Relaxed structures from a DFT study of these cases:
- the reaction C6H9* + H2O → hexyne + OH* at a full inhibitor layer of 3-hexyne (bound by hexyne → C6H9* + ½ H2; 3.3 per nm²) on bare Mo(110)
- H2O adsorbed on a full inhibitor layer of 3-hexyne (bound by hexyne → C6H9* + ½ H2; 3.3 per nm²) on bare Mo(110)

They can include metastable forms and reference structures, such as a clean host or a free molecule. Learned potentials proposed many of the starting structures, and made any amorphous part.

A slab (C30H47Mo88O), relaxed in r2SCAN+rVV10 with the first 44 atoms held:
166
Lattice="12.9631 0 0 -6.1003 11.8623 0 0 0 27.5" pbc="T T F"
Mo 6.482 0 6
Mo 9.15 0.539 6
Mo 11.819 1.078 6
Mo 1.525 1.618 6
Mo 4.194 2.157 6
Mo 6.863 2.696 6
Mo 9.532 3.235 6
Mo -0.762 3.774 6
Mo 1.906 4.314 6
Mo 4.575 4.853 6
Mo 7.244 5.392 6
Mo -3.05 5.931 6
Mo -0.381 6.47 6
Mo 2.288 7.01 6
Mo 4.957 7.549 6
Mo 7.625 8.088 6
Mo -2.669 8.627 6
Mo 0 9.166 6
Mo 2.669 9.706 6
Mo 5.338 10.245 6
Mo -4.957 10.784 6
Mo -2.288 11.323 6
Mo 0 0 8.223
Mo 2.669 0.539 8.223
Mo 5.338 1.078 8.223
Mo 8.007 1.618 8.223
Mo 10.676 2.157 8.223
Mo 0.381 2.696 8.223
Mo 3.05 3.235 8.223
Mo 5.719 3.774 8.223
Mo 8.388 4.314 8.223
Mo -1.906 4.853 8.223
Mo 0.763 5.392 8.223
Mo 3.431 5.931 8.223
Mo 6.1 6.47 8.223
Mo 8.769 7.01 8.223
Mo -1.525 7.549 8.223
Mo 1.144 8.088 8.223
Mo 3.813 8.627 8.223
Mo 6.482 9.166 8.223
Mo -3.813 9.706 8.223
Mo -1.144 10.245 8.223
Mo 1.525 10.784 8.223
Mo 4.194 11.323 8.223
Mo 9.145 0.518 10.44
Mo 11.842 1.073 10.43
Mo 4.195 2.17 10.447
Mo 6.869 2.706 10.409
Mo -0.387 6.456 10.445
Mo 7.625 8.066 10.435
Mo -2.704 8.641 10.393
Mo 0.036 9.19 10.428
Mo 6.493 0.01 10.457
Mo 1.522 1.626 10.487
Mo 9.534 3.229 10.469
Mo -0.757 3.774 10.462
Mo 1.895 4.304 10.466
Mo 4.56 4.856 10.473
Mo 7.24 5.407 10.473
Mo 9.905 5.923 10.482
Mo 2.264 7.005 10.468
Mo 4.947 7.546 10.484
Mo 2.682 9.699 10.463
Mo 5.35 10.249 10.484
Mo -4.957 10.779 10.474
Mo -2.287 11.359 10.451
Mo -1.541 7.698 12.473
Mo -3.856 9.697 12.534
Mo -1.239 10.18 12.543
Mo 5.401 1.135 12.648
Mo 8.046 1.573 12.637
Mo 10.705 2.161 12.602
Mo 5.747 3.747 12.615
Mo 6.123 6.45 12.647
Mo 1.221 8.126 12.648
Mo 6.487 9.128 12.639
Mo 4.197 11.284 12.613
Mo 0.058 0.025 12.72
Mo 2.786 0.499 12.692
Mo 0.376 2.713 12.68
Mo 3.018 3.254 12.687
Mo 8.385 4.23 12.658
Mo 0.636 5.512 12.688
Mo 3.46 5.928 12.654
Mo 8.81 6.972 12.679
Mo 3.794 8.635 12.666
Mo -1.996 4.805 12.799
Mo 1.411 10.769 12.793
C -0.967 6.306 14.024
C 9.096 2.64 14.133
C -2.39 6.549 14.082
C 5.766 10.78 14.109
C 4.247 4.23 14.155
C 5.084 5.365 14.203
C 4.849 9.708 14.227
C -0.263 11.424 14.151
C -1.661 11.686 14.171
C 10.099 3.6 14.364
C 0.339 6.686 14.57
H 0.449 7.81 14.578
C 8.388 1.631 14.872
H 0.548 1.661 14.941
O 0.63 2.644 14.915
H 1.611 2.826 14.873
H 8.666 7.232 14.855
C 0.744 10.765 14.932
C 3.546 3.327 15.031
C 6.571 11.597 14.997
H 4.049 2.369 15.087
H 2.658 0.459 15.18
H 9.05 0.836 15.22
C -3.292 6.897 15.239
H 6.14 6.943 15.177
H 1.604 11.393 15.156
H 12.083 0.544 15.435
H 6.567 2.641 15.44
C -2.536 11.726 15.408
C 5.591 6.029 15.469
H 3.652 8.444 15.488
H -2.487 8.864 15.532
C 4.429 9.214 15.605
H -4.978 10.071 15.571
H -2.92 10.725 15.599
C 10.438 3.853 15.838
H 7.343 4.813 15.758
H 9.43 6.012 15.823
H -0.443 9.206 15.838
C 7.327 1.991 15.877
H -1.781 4.647 15.917
C 0.794 6.193 15.921
H 0.713 5.107 15.987
H 4.73 6.389 16.045
C 0.472 9.766 16.021
C -5.569 10.866 16.037
H 1.832 6.483 16.098
C -2.769 8.001 16.139
H 5.287 8.703 16.056
H 1.297 9.056 16.118
H 3.054 10.792 16.162
H 6.83 1.096 16.251
H -1.059 2.345 16.346
H 9.52 4.223 16.311
C 6.502 5.188 16.346
C 3.088 3.785 16.404
H 2.823 4.837 16.407
H 4.632 1.37 16.591
H 10.23 1.815 16.598
C 3.933 10.292 16.561
H -4.889 11.529 16.576
C 4.18 0.387 16.704
H 7.758 2.512 16.744
C 10.914 2.661 16.661
H 0.189 6.626 16.73
H -1.882 7.66 16.678
H 4.694 11.051 16.739
H 2.235 3.226 16.8
H 5.978 4.328 16.761
H 6.75 10.396 16.792
H -3.52 8.313 16.869
H 0.374 10.26 16.996
H 3.906 3.651 17.123
H -1.151 11.567 17.06
H 6.893 5.785 17.175
H 3.409 0.455 17.476
H 3.659 9.851 17.523
H 10.982 2.954 17.712

A slab (C30H47Mo88O), relaxed in r2SCAN+rVV10 with the first 44 atoms held:
166
Lattice="12.9631 0 0 -6.1003 11.8623 0 0 0 27.5" pbc="T T F"
Mo 6.482 0 6
Mo 9.15 0.539 6
Mo 11.819 1.078 6
Mo 1.525 1.618 6
Mo 4.194 2.157 6
Mo 6.863 2.696 6
Mo 9.532 3.235 6
Mo -0.762 3.774 6
Mo 1.906 4.314 6
Mo 4.575 4.853 6
Mo 7.244 5.392 6
Mo -3.05 5.931 6
Mo -0.381 6.47 6
Mo 2.288 7.01 6
Mo 4.957 7.549 6
Mo 7.625 8.088 6
Mo -2.669 8.627 6
Mo 0 9.166 6
Mo 2.669 9.706 6
Mo 5.338 10.245 6
Mo -4.957 10.784 6
Mo -2.288 11.323 6
Mo 0 0 8.223
Mo 2.669 0.539 8.223
Mo 5.338 1.078 8.223
Mo 8.007 1.618 8.223
Mo 10.676 2.157 8.223
Mo 0.381 2.696 8.223
Mo 3.05 3.235 8.223
Mo 5.719 3.774 8.223
Mo 8.388 4.314 8.223
Mo -1.906 4.853 8.223
Mo 0.763 5.392 8.223
Mo 3.431 5.931 8.223
Mo 6.1 6.47 8.223
Mo 8.769 7.01 8.223
Mo -1.525 7.549 8.223
Mo 1.144 8.088 8.223
Mo 3.813 8.627 8.223
Mo 6.482 9.166 8.223
Mo -3.813 9.706 8.223
Mo -1.144 10.245 8.223
Mo 1.525 10.784 8.223
Mo 4.194 11.323 8.223
Mo 9.146 0.518 10.441
Mo 11.842 1.073 10.429
Mo 4.196 2.17 10.448
Mo 6.869 2.705 10.409
Mo -0.387 6.456 10.445
Mo 7.625 8.066 10.435
Mo -2.704 8.642 10.393
Mo 0.037 9.189 10.428
Mo 6.493 0.01 10.457
Mo 1.521 1.625 10.487
Mo 9.535 3.229 10.469
Mo -0.757 3.774 10.463
Mo 1.895 4.305 10.465
Mo 4.56 4.856 10.473
Mo 7.24 5.406 10.474
Mo 9.906 5.923 10.482
Mo 2.264 7.004 10.467
Mo 4.948 7.546 10.484
Mo 2.681 9.698 10.463
Mo 5.351 10.249 10.483
Mo -4.956 10.779 10.475
Mo -2.286 11.358 10.451
Mo -1.541 7.699 12.472
Mo -3.856 9.698 12.534
Mo -1.238 10.18 12.544
Mo 5.402 1.133 12.648
Mo 8.048 1.573 12.637
Mo 10.708 2.162 12.602
Mo 5.751 3.747 12.614
Mo 6.123 6.449 12.647
Mo 1.222 8.125 12.647
Mo 6.487 9.127 12.64
Mo 4.196 11.284 12.613
Mo 0.058 0.025 12.721
Mo 2.788 0.497 12.693
Mo 0.378 2.713 12.68
Mo 3.025 3.245 12.687
Mo 8.386 4.23 12.659
Mo 0.635 5.513 12.692
Mo 3.46 5.924 12.655
Mo 8.809 6.973 12.681
Mo 3.795 8.633 12.665
Mo -1.997 4.807 12.8
Mo 1.412 10.767 12.791
C -0.969 6.312 14.025
C 9.101 2.637 14.132
C 4.239 4.236 14.149
C -2.393 6.551 14.082
C 5.766 10.778 14.108
C 5.087 5.363 14.204
C 4.849 9.706 14.226
C -0.261 11.43 14.154
C -1.661 11.68 14.173
C 10.1 3.6 14.365
C 0.336 6.693 14.572
H 0.45 7.817 14.571
C 8.395 1.625 14.871
H 0.534 1.661 14.941
O 0.627 2.644 14.915
H 1.609 2.81 14.875
H 8.661 7.231 14.855
C 0.744 10.765 14.93
C 3.566 3.295 15.01
C 6.568 11.599 14.996
H 4.123 2.366 15.073
H 1.614 11.383 15.142
H 2.666 0.47 15.186
H 9.059 0.831 15.217
C -3.295 6.899 15.239
H 6.118 6.941 15.205
H 12.076 0.543 15.434
H 6.576 2.633 15.441
C -2.535 11.725 15.411
C 5.582 6.016 15.482
H 3.657 8.437 15.488
H -2.489 8.866 15.529
C 4.431 9.211 15.604
H -4.98 10.076 15.574
H -2.93 10.727 15.596
C 10.438 3.854 15.839
H 7.35 4.819 15.751
H 9.429 6.015 15.824
H -0.445 9.212 15.845
C 7.335 1.983 15.877
H -1.781 4.649 15.917
C 0.773 6.218 15.937
H 0.629 5.14 16.031
C 0.475 9.767 16.021
C -5.572 10.871 16.039
H 4.714 6.351 16.062
H 1.825 6.456 16.107
C -2.775 8.006 16.138
H 5.29 8.702 16.054
H 1.297 9.053 16.111
H 3.047 10.78 16.167
H 6.839 1.087 16.25
H -1.062 2.343 16.347
H 9.519 4.225 16.31
C 6.506 5.176 16.347
C 3.067 3.713 16.379
H 2.569 4.674 16.356
H 4.624 1.361 16.612
H 10.226 1.82 16.608
C 3.932 10.286 16.561
H -4.893 11.537 16.575
C 4.185 0.37 16.711
H 7.767 2.503 16.745
C 10.913 2.663 16.665
H 0.194 6.704 16.734
H -1.891 7.665 16.681
H 4.689 11.052 16.734
H 2.375 2.989 16.82
H 5.996 4.303 16.752
H 6.748 10.402 16.795
H -3.528 8.32 16.864
H 0.388 10.261 16.997
H 3.912 3.796 17.074
H -1.136 11.553 17.05
H 6.892 5.766 17.183
H 3.419 0.416 17.488
H 3.666 9.845 17.525
H 10.987 2.962 17.714

A slab (C30H45Mo88), relaxed in r2SCAN+rVV10 with the first 44 atoms held:
163
Lattice="12.9631 0 0 -6.1003 11.8623 0 0 0 27.5" pbc="T T F"
Mo 6.482 0 6
Mo 9.15 0.539 6
Mo 11.819 1.078 6
Mo 1.525 1.618 6
Mo 4.194 2.157 6
Mo 6.863 2.696 6
Mo 9.532 3.235 6
Mo -0.762 3.774 6
Mo 1.906 4.314 6
Mo 4.575 4.853 6
Mo 7.244 5.392 6
Mo -3.05 5.931 6
Mo -0.381 6.47 6
Mo 2.288 7.01 6
Mo 4.957 7.549 6
Mo 7.625 8.088 6
Mo -2.669 8.627 6
Mo 0 9.166 6
Mo 2.669 9.706 6
Mo 5.338 10.245 6
Mo -4.957 10.784 6
Mo -2.288 11.323 6
Mo 0 0 8.223
Mo 2.669 0.539 8.223
Mo 5.338 1.078 8.223
Mo 8.007 1.618 8.223
Mo 10.676 2.157 8.223
Mo 0.381 2.696 8.223
Mo 3.05 3.235 8.223
Mo 5.719 3.774 8.223
Mo 8.388 4.314 8.223
Mo -1.906 4.853 8.223
Mo 0.763 5.392 8.223
Mo 3.431 5.931 8.223
Mo 6.1 6.47 8.223
Mo 8.769 7.01 8.223
Mo -1.525 7.549 8.223
Mo 1.144 8.088 8.223
Mo 3.813 8.627 8.223
Mo 6.482 9.166 8.223
Mo -3.813 9.706 8.223
Mo -1.144 10.245 8.223
Mo 1.525 10.784 8.223
Mo 4.194 11.323 8.223
Mo 9.143 0.519 10.45
Mo 11.824 1.061 10.408
Mo 6.864 2.707 10.417
Mo 1.896 4.329 10.424
Mo -0.388 6.459 10.449
Mo 7.626 8.061 10.437
Mo -2.705 8.642 10.401
Mo 0.036 9.188 10.429
Mo 6.494 0.013 10.46
Mo 1.519 1.62 10.485
Mo 4.19 2.166 10.454
Mo 9.53 3.229 10.471
Mo -0.747 3.763 10.468
Mo 4.564 4.857 10.475
Mo 7.237 5.406 10.48
Mo 9.909 5.923 10.483
Mo 2.266 7.01 10.459
Mo 4.949 7.547 10.485
Mo 2.683 9.703 10.465
Mo 5.353 10.249 10.487
Mo -4.957 10.786 10.493
Mo -2.283 11.357 10.452
Mo -1.532 7.691 12.487
Mo -3.853 9.681 12.536
Mo -1.229 10.182 12.545
Mo 10.724 2.149 12.602
Mo 0.379 2.694 12.591
Mo 5.737 3.753 12.632
Mo 3.454 5.922 12.635
Mo 1.224 8.128 12.644
Mo 6.492 9.109 12.637
Mo 4.224 11.286 12.626
Mo 0.085 0.02 12.737
Mo 2.792 0.504 12.732
Mo 5.41 1.144 12.653
Mo 8.057 1.578 12.657
Mo 3.027 3.197 12.66
Mo 8.397 4.233 12.661
Mo 0.645 5.496 12.701
Mo 6.127 6.436 12.662
Mo 8.819 6.965 12.686
Mo 3.797 8.639 12.663
Mo -1.968 4.805 12.788
Mo 1.42 10.771 12.791
C -0.943 6.318 14.043
C 9.108 2.668 14.141
C 4.068 4.337 14.137
C -2.369 6.525 14.101
C 5.74 10.801 14.147
C -0.25 11.439 14.149
C 5.054 5.351 14.206
C 4.857 9.696 14.229
C -1.652 11.68 14.166
C 10.135 3.611 14.341
H 0.525 7.793 14.546
C 0.373 6.668 14.588
C 8.429 1.654 14.901
C 3.481 3.249 14.879
H 8.68 7.165 14.894
C 0.751 10.776 14.933
C 6.714 11.422 14.99
H 2.623 0.368 15.157
H 4.229 2.537 15.214
H 1.609 11.401 15.175
H 9.105 0.885 15.279
H 1.485 3.889 15.347
C -3.286 6.8 15.267
H 6.105 6.873 15.278
H 12.555 0.543 15.37
H 6.604 2.674 15.411
C -2.539 11.684 15.392
C 5.49 5.988 15.513
H 3.607 8.459 15.468
H 7.957 9.716 15.48
H -0.575 2.585 15.61
C 4.416 9.193 15.597
H -2.866 10.659 15.572
H -2.513 8.755 15.72
C 2.309 3.354 15.816
C 10.605 3.78 15.786
H 9.425 5.873 15.782
H -0.433 9.18 15.777
C 7.331 2.004 15.87
H -1.807 4.714 15.902
H 7.188 4.747 15.986
C 0.813 6.266 15.982
H 4.595 6.379 16.011
H 5.247 8.64 16.045
C 0.46 9.763 16.004
C 7.463 10.56 15.977
H 1.948 2.356 16.079
H 1.903 6.227 16.061
H 1.3 9.075 16.125
H 6.803 1.11 16.203
H 10.978 1.679 16.179
C 11.498 2.637 16.244
H 0.42 5.285 16.246
C -2.764 7.835 16.249
H 3.1 10.816 16.17
H 9.726 3.831 16.441
C 6.271 5.097 16.463
H -4.75 11.127 16.526
H 4.462 1.402 16.622
C 3.966 10.284 16.561
C 4.131 0.369 16.699
H 0.446 6.979 16.73
H -1.858 7.467 16.737
H 6.78 10.138 16.726
H 4.757 11.016 16.726
H 7.728 2.501 16.767
H 2.564 3.875 16.751
H 5.687 4.223 16.757
H -3.505 8.063 17.018
H 0.309 10.243 16.979
H -1.121 11.633 17.024
H -1.142 2.783 17.278
H 6.539 5.649 17.368
H 3.367 0.319 17.479
H 3.687 9.854 17.526

A slab (C24H37Mo88O), relaxed in r2SCAN+rVV10 with the first 44 atoms held:
150
Lattice="12.9631 0 0 -6.1003 11.8623 0 0 0 27.5" pbc="T T F"
Mo 6.482 0 6
Mo 9.15 0.539 6
Mo 11.819 1.078 6
Mo 1.525 1.618 6
Mo 4.194 2.157 6
Mo 6.863 2.696 6
Mo 9.532 3.235 6
Mo -0.762 3.774 6
Mo 1.906 4.314 6
Mo 4.575 4.853 6
Mo 7.244 5.392 6
Mo -3.05 5.931 6
Mo -0.381 6.47 6
Mo 2.288 7.01 6
Mo 4.957 7.549 6
Mo 7.625 8.088 6
Mo -2.669 8.627 6
Mo 0 9.166 6
Mo 2.669 9.706 6
Mo 5.338 10.245 6
Mo -4.957 10.784 6
Mo -2.288 11.323 6
Mo 0 0 8.223
Mo 2.669 0.539 8.223
Mo 5.338 1.078 8.223
Mo 8.007 1.618 8.223
Mo 10.676 2.157 8.223
Mo 0.381 2.696 8.223
Mo 3.05 3.235 8.223
Mo 5.719 3.774 8.223
Mo 8.388 4.314 8.223
Mo -1.906 4.853 8.223
Mo 0.763 5.392 8.223
Mo 3.431 5.931 8.223
Mo 6.1 6.47 8.223
Mo 8.769 7.01 8.223
Mo -1.525 7.549 8.223
Mo 1.144 8.088 8.223
Mo 3.813 8.627 8.223
Mo 6.482 9.166 8.223
Mo -3.813 9.706 8.223
Mo -1.144 10.245 8.223
Mo 1.525 10.784 8.223
Mo 4.194 11.323 8.223
Mo 9.137 0.531 10.439
Mo 11.836 1.069 10.43
Mo 4.197 2.154 10.436
Mo 6.867 2.709 10.423
Mo 7.223 5.401 10.448
Mo 2.28 7.038 10.418
Mo 7.63 8.075 10.429
Mo -2.689 8.607 10.426
Mo 0.013 9.172 10.438
Mo 6.48 0.005 10.466
Mo 1.527 1.603 10.471
Mo 9.53 3.239 10.473
Mo -0.754 3.763 10.499
Mo 1.907 4.327 10.472
Mo 4.573 4.852 10.466
Mo 9.9 5.912 10.457
Mo -0.389 6.457 10.456
Mo 4.952 7.557 10.487
Mo 2.683 9.72 10.464
Mo 5.344 10.257 10.478
Mo -4.956 10.772 10.484
Mo -2.295 11.334 10.467
Mo -1.275 10.107 12.545
Mo 8.032 1.589 12.64
Mo 10.662 2.143 12.604
Mo 5.713 3.763 12.627
Mo 8.441 4.316 12.646
Mo 0.837 5.474 12.586
Mo 3.441 5.955 12.62
Mo 8.78 7.011 12.58
Mo -1.556 7.533 12.575
Mo 1.131 8.078 12.557
Mo -3.895 9.639 12.596
Mo 4.191 11.313 12.615
Mo 0.06 0.069 12.732
Mo 2.77 0.497 12.707
Mo 5.392 1.125 12.66
Mo 0.376 2.68 12.67
Mo 3.03 3.197 12.681
Mo 6.133 6.454 12.653
Mo 3.777 8.649 12.662
Mo 6.473 9.153 12.65
Mo -1.911 4.84 12.759
Mo 1.397 10.792 12.774
O -0.145 4.326 14.035
C 9.082 2.694 14.121
C 4.156 4.29 14.134
C 5.706 10.844 14.135
C -0.293 11.357 14.102
C -1.695 11.628 14.121
C 5.039 5.393 14.192
C 4.83 9.735 14.218
C 9.999 3.756 14.285
C 8.387 1.698 14.891
C 3.248 3.523 14.938
C 0.685 10.666 14.9
H -0.029 4.396 14.99
C 6.573 11.591 14.999
H 2.602 0.268 15.169
H 9.044 0.904 15.248
H 3.651 2.588 15.314
H 6.073 6.92 15.277
H -0.455 8.872 15.283
H 1.447 11.308 15.338
H 12.26 0.673 15.352
H 6.549 2.7 15.405
C -2.54 11.613 15.376
H 1.934 5.143 15.507
C 5.443 6.044 15.501
H 3.637 8.445 15.46
C 4.403 9.224 15.586
H -5.054 10.003 15.614
H -2.821 10.577 15.593
C 10.343 4.173 15.711
H -2.028 5.096 15.697
C 0.333 9.472 15.752
C 7.298 2.053 15.864
C 2.321 4.202 15.916
H 1.202 8.82 15.89
H -0.994 2.752 15.986
H 7.119 4.801 16.027
H 4.537 6.444 15.97
H 5.264 8.724 16.042
C 7.364 10.848 16.047
H 2.976 10.749 16.141
H 6.795 1.155 16.222
H 1.483 3.551 16.19
H 9.409 4.439 16.22
H 4.532 1.386 16.448
C 11.063 3.083 16.501
C 6.187 5.149 16.475
C 3.882 10.296 16.534
C 4.194 0.365 16.621
H 10.427 2.203 16.617
H -4.887 11.495 16.559
H 7.698 2.575 16.745
H 5.592 4.274 16.743
H 4.616 11.09 16.676
H -0.015 9.763 16.752
H 6.698 10.441 16.82
H 2.844 4.448 16.851
H -1.04 11.644 16.934
H 3.475 0.375 17.443
H 6.427 5.697 17.39
H -1.622 3.436 17.496
H 3.648 9.864 17.509

A molecule (C6H10), relaxed in r2SCAN+rVV10:
16
C6H10
C 2.118 -1.703 1.067
C 1.976 -0.672 -0.057
C 0.598 -0.272 -0.284
C -0.557 0.032 -0.448
C -1.937 0.445 -0.642
C -2.158 1.934 -0.357
H 1.737 -1.303 2.006
H 3.165 -1.976 1.206
H 1.554 -2.606 0.833
H 2.575 0.214 0.18
H -2.242 0.218 -1.668
H -2.587 -0.153 0.006
H -1.889 2.172 0.672
H -3.203 2.203 -0.513
H -1.541 2.546 -1.016
H 2.392 -1.079 -0.984
